Relaxed surfaces of Mn2PtIr (P4/mmm)

Miller indices refer to the conventional cell with roughly a = 3.9 Å, c = 3.6 Å. A slab's termination, or an adsorbate's site, needn't be the most stable one. Unless it was free, the lattice is the bulk crystal's, which may come from another functional.

A (111) slab (6 Ir, 12 Mn and 6 Pt atoms), relaxed in r2SCAN:
24
Lattice="5.3676 0 0 2.4733 4.7638 0 0 0 25.3884" pbc="T T F"
Mn 6.583 2.366 7.101
Mn 5.133 4.752 7.101
Pt 7.818 4.75 7.188
Ir 3.877 2.355 7.253
Ir 1.473 0.895 9.36
Mn 4.145 0.884 9.373
Mn 2.695 3.272 9.373
Pt 5.386 3.272 9.382
Pt 2.897 1.76 11.59
Mn 5.583 1.759 11.59
Mn 4.134 4.145 11.59
Ir 6.82 4.144 11.585
Pt 0.418 0.254 13.798
Mn 3.1 0.255 13.799
Mn 1.655 2.633 13.799
Ir 4.336 2.634 13.803
Ir 1.842 1.119 16.029
Mn 4.537 1.13 16.015
Mn 3.094 3.506 16.015
Pt 5.77 3.505 16.006
Ir 7.279 4.422 18.135
Pt 3.338 2.028 18.2
Mn 6.023 2.026 18.288
Mn 4.573 4.412 18.287

A (100) slab (3 Ir, 6 Mn and 3 Pt atoms, net moment 0.1 μB), relaxed in r2SCAN with the first 4 atoms held:
12
Lattice="3.6436 0 0 0 3.9415 0 0 0 24.1736" pbc="T T F"
Pt 0 0 11.101
Mn 1.822 1.971 11.101
Mn 1.822 0 13.072
Ir 0 1.971 13.072
Mn 1.822 1.971 7.112
Pt 0 0 7.222
Mn 1.822 0 9.139
Ir 0 1.971 9.106
Pt 0 0 15.04
Mn 1.822 1.971 15.065
Ir 0 1.971 16.933
Mn 1.822 0 17.109

A (212) slab (20 Ir, 40 Mn and 20 Pt atoms, net moment 0.4 μB), relaxed in r2SCAN:
80
Lattice="5.3676 0 0 -0.4209 16.6492 0 0 0 26.9878" pbc="T T F"
Mn 4.064 1.392 7.174
Ir 1.354 1.306 7.4
Mn 2.645 7.496 7.811
Mn -0.256 15.709 7.753
Pt 2.442 15.731 7.844
Pt -0.005 7.412 7.924
Mn 4.115 5.144 8.368
Mn 1.205 13.453 8.386
Ir 1.433 5.183 8.511
Ir 3.866 13.486 8.537
Mn 0.188 2.915 9.029
Pt 2.881 2.929 8.967
Mn 2.668 11.171 8.982
Pt -0.015 11.211 9.085
Ir 1.439 8.95 9.641
Mn 1.689 0.57 9.738
Ir 4.384 0.604 9.658
Mn 4.12 8.936 9.676
Pt 2.928 6.638 10.328
Pt 0.013 14.937 10.348
Mn 2.693 14.936 10.342
Mn 0.231 6.605 10.351
Ir 1.468 12.639 10.946
Mn 1.665 4.313 10.957
Ir 4.336 4.311 10.952
Mn 4.139 12.626 10.966
Pt 0.409 2.021 11.594
Mn 3.103 2.024 11.557
Mn 0.205 10.341 11.592
Pt 2.889 10.338 11.583
Ir 4.342 8.04 12.23
Mn 1.661 8.052 12.211
Ir 1.449 16.369 12.236
Mn 4.125 16.374 12.221
Pt 0.419 5.745 12.864
Mn 3.103 5.746 12.866
Mn 0.216 14.061 12.866
Pt 2.894 14.063 12.873
Ir 1.876 3.448 13.482
Mn 4.555 3.452 13.496
Mn 1.654 11.77 13.492
Ir 4.333 11.774 13.506
Mn 0.626 1.161 14.122
Pt 3.315 1.159 14.114
Pt 0.423 9.477 14.124
Mn 3.106 9.476 14.122
Ir 1.868 7.182 14.758
Mn 4.549 7.17 14.777
Mn 1.664 15.497 14.767
Ir 4.34 15.502 14.752
Mn 0.637 4.881 15.396
Pt 3.32 4.884 15.405
Pt 0.433 13.201 15.394
Mn 3.106 13.198 15.431
Mn 2.07 2.596 16.022
Ir 4.742 2.583 16.041
Ir 1.874 10.911 16.035
Mn 4.545 10.909 16.03
Pt 0.829 0.285 16.639
Mn 3.516 0.286 16.646
Mn 0.61 8.617 16.637
Pt 3.281 8.584 16.659
Mn 4.52 14.652 17.25
Mn 2.089 6.286 17.312
Ir 4.77 6.272 17.347
Ir 1.825 14.618 17.329
Pt 0.856 4.011 17.903
Mn 3.541 4.051 18.006
Mn 0.654 12.307 17.959
Pt 3.329 12.293 18.021
Ir 2.343 1.736 18.451
Ir 4.776 10.039 18.477
Mn 5.004 1.769 18.601
Mn 2.095 10.078 18.62
Pt 0.847 7.81 19.064
Pt 3.346 16.14 19.144
Mn 3.564 7.726 19.177
Mn 0.677 16.163 19.235
Ir 4.855 13.916 19.588
Mn 2.145 13.83 19.813

A (101) slab (10 Ir, 20 Mn and 10 Pt atoms, net moment 0.7 μB), relaxed in r2SCAN:
40
Lattice="5.3676 0 0 0 7.8829 0 0 0 27.6976" pbc="T T F"
Mn 4.201 5.912 7.19
Ir 1.534 5.912 7.425
Pt 0.001 0.02 8.527
Mn 2.698 0.084 8.451
Pt 0.001 3.922 8.527
Mn 2.698 3.857 8.451
Mn 1.251 1.971 9.83
Ir 3.947 1.971 9.778
Ir 3.862 5.912 9.795
Mn 1.202 5.912 9.881
Pt 2.481 0.007 11.164
Mn 5.156 0.001 11.174
Pt 2.481 3.934 11.164
Mn 5.156 3.941 11.174
Ir 1.036 1.971 12.517
Mn 3.715 1.971 12.482
Ir 1.027 5.912 12.521
Mn 3.714 5.912 12.5
Mn 2.263 0 13.849
Pt 4.947 0 13.849
Mn 2.263 3.941 13.849
Pt 4.947 3.941 13.849
Mn 0.812 1.971 15.198
Ir 3.498 1.971 15.176
Mn 0.81 5.912 15.215
Ir 3.489 5.912 15.18
Mn 4.737 -0.001 16.524
Pt 2.044 3.949 16.533
Mn 4.737 3.942 16.524
Pt 2.044 7.876 16.533
Mn 3.324 1.971 17.816
Ir 0.664 1.971 17.903
Ir 0.579 5.912 17.919
Mn 3.275 5.912 17.867
Mn 1.828 4.026 19.247
Pt 4.524 3.961 19.171
Mn 1.828 7.798 19.247
Pt 4.524 7.863 19.171
Ir 2.991 1.971 20.273
Mn 0.324 1.971 20.507
